Relaxed structures from a DFT study of N(CH3)2 adsorbed on Ru(0001)

They can include metastable forms and reference structures, such as a clean host or a free molecule. Learned potentials proposed many of the starting structures, and made any amorphous part.

A slab (C2H6NRu64), relaxed in rev-vdW-DF2 with the first 32 atoms held:
73
Lattice="10.8425 0 0 -5.4212 9.3898 0 0 0 22.5" pbc="T T F"
Ru 0 1.565 6
Ru 2.711 1.565 6
Ru 5.421 1.565 6
Ru 8.132 1.565 6
Ru -1.355 3.912 6
Ru 1.355 3.912 6
Ru 4.066 3.912 6
Ru 6.777 3.912 6
Ru -2.711 6.26 6
Ru 0 6.26 6
Ru 2.711 6.26 6
Ru 5.421 6.26 6
Ru -4.066 8.607 6
Ru -1.355 8.607 6
Ru 1.355 8.607 6
Ru 4.066 8.607 6
Ru 1.355 0.783 8.138
Ru 4.066 0.783 8.138
Ru 6.777 0.783 8.138
Ru 9.487 0.783 8.138
Ru 0 3.13 8.138
Ru 2.711 3.13 8.138
Ru 5.421 3.13 8.138
Ru 8.132 3.13 8.138
Ru -1.355 5.477 8.138
Ru 1.355 5.477 8.138
Ru 4.066 5.477 8.138
Ru 6.777 5.477 8.138
Ru -2.711 7.825 8.138
Ru 0 7.825 8.138
Ru 2.711 7.825 8.138
Ru 5.421 7.825 8.138
Ru 0.002 1.561 10.271
Ru 2.724 1.56 10.27
Ru 5.423 1.56 10.269
Ru 8.143 1.562 10.271
Ru -1.349 3.909 10.269
Ru 1.363 3.907 10.265
Ru 4.074 3.91 10.269
Ru 6.784 3.892 10.272
Ru -2.694 6.262 10.265
Ru 0.005 6.257 10.27
Ru 2.72 6.257 10.269
Ru 5.416 6.263 10.267
Ru -4.059 8.592 10.254
Ru -1.346 8.597 10.268
Ru 1.363 8.6 10.274
Ru 4.07 8.595 10.266
Ru 1.362 0.822 12.32
Ru 4.088 0.786 12.326
Ru 6.78 0.78 12.332
Ru 9.474 0.784 12.325
Ru -0.004 3.145 12.329
Ru 2.721 3.144 12.329
Ru 5.415 3.108 12.33
Ru 8.147 3.107 12.332
Ru 6.778 5.428 12.307
Ru -1.33 5.467 12.328
Ru 1.357 5.472 12.336
Ru 4.048 5.465 12.331
Ru 0.005 7.818 12.334
Ru 2.713 7.82 12.335
Ru -2.753 7.816 12.396
Ru 5.473 7.82 12.398
N -4.058 7.809 14.094
H 1.365 0.571 14.396
H 6.792 5.664 14.406
C 6.79 6.63 14.969
C -4.058 8.994 14.96
H -3.148 6.617 15.603
H 5.886 6.613 15.605
H -4.963 9.014 15.594
H -3.154 9.012 15.596

A slab (C2H6NRu64), relaxed in rev-vdW-DF2 with the first 32 atoms held:
73
Lattice="10.8425 0 0 -5.4212 9.3898 0 0 0 22.5" pbc="T T F"
Ru 0 1.565 6
Ru 2.711 1.565 6
Ru 5.421 1.565 6
Ru 8.132 1.565 6
Ru -1.355 3.912 6
Ru 1.355 3.912 6
Ru 4.066 3.912 6
Ru 6.777 3.912 6
Ru -2.711 6.26 6
Ru 0 6.26 6
Ru 2.711 6.26 6
Ru 5.421 6.26 6
Ru -4.066 8.607 6
Ru -1.355 8.607 6
Ru 1.355 8.607 6
Ru 4.066 8.607 6
Ru 1.355 0.783 8.138
Ru 4.066 0.783 8.138
Ru 6.777 0.783 8.138
Ru 9.487 0.783 8.138
Ru 0 3.13 8.138
Ru 2.711 3.13 8.138
Ru 5.421 3.13 8.138
Ru 8.132 3.13 8.138
Ru -1.355 5.477 8.138
Ru 1.355 5.477 8.138
Ru 4.066 5.477 8.138
Ru 6.777 5.477 8.138
Ru -2.711 7.825 8.138
Ru 0 7.825 8.138
Ru 2.711 7.825 8.138
Ru 5.421 7.825 8.138
Ru 0.011 1.558 10.269
Ru 2.72 1.562 10.264
Ru 5.432 1.571 10.269
Ru 8.14 1.56 10.261
Ru -1.347 3.907 10.273
Ru 1.364 3.905 10.273
Ru 4.083 3.902 10.261
Ru 6.776 3.9 10.269
Ru -2.701 6.256 10.273
Ru 0.007 6.256 10.264
Ru 2.721 6.256 10.273
Ru 5.429 6.253 10.264
Ru -4.058 8.603 10.267
Ru -1.347 8.601 10.273
Ru 1.364 8.603 10.273
Ru 4.077 8.602 10.269
Ru 1.359 0.777 12.334
Ru 4.061 0.752 12.326
Ru 6.797 0.755 12.321
Ru 9.493 0.779 12.332
Ru 0.004 3.121 12.332
Ru 2.69 3.137 12.324
Ru 8.166 3.126 12.321
Ru -1.348 5.478 12.331
Ru 1.361 5.474 12.328
Ru 4.05 5.492 12.324
Ru 6.8 5.497 12.326
Ru -2.709 7.824 12.331
Ru 0.004 7.818 12.331
Ru 2.72 7.825 12.332
Ru 5.428 7.825 12.334
Ru 5.423 3.129 12.467
N 5.437 3.117 14.418
H 4.322 1.323 14.642
H 6.438 4.977 14.648
C 4.871 2.067 15.248
C 6.062 4.131 15.252
H 5.668 1.532 15.801
H 6.919 3.705 15.809
H 4.164 2.494 15.985
H 5.336 4.531 15.985
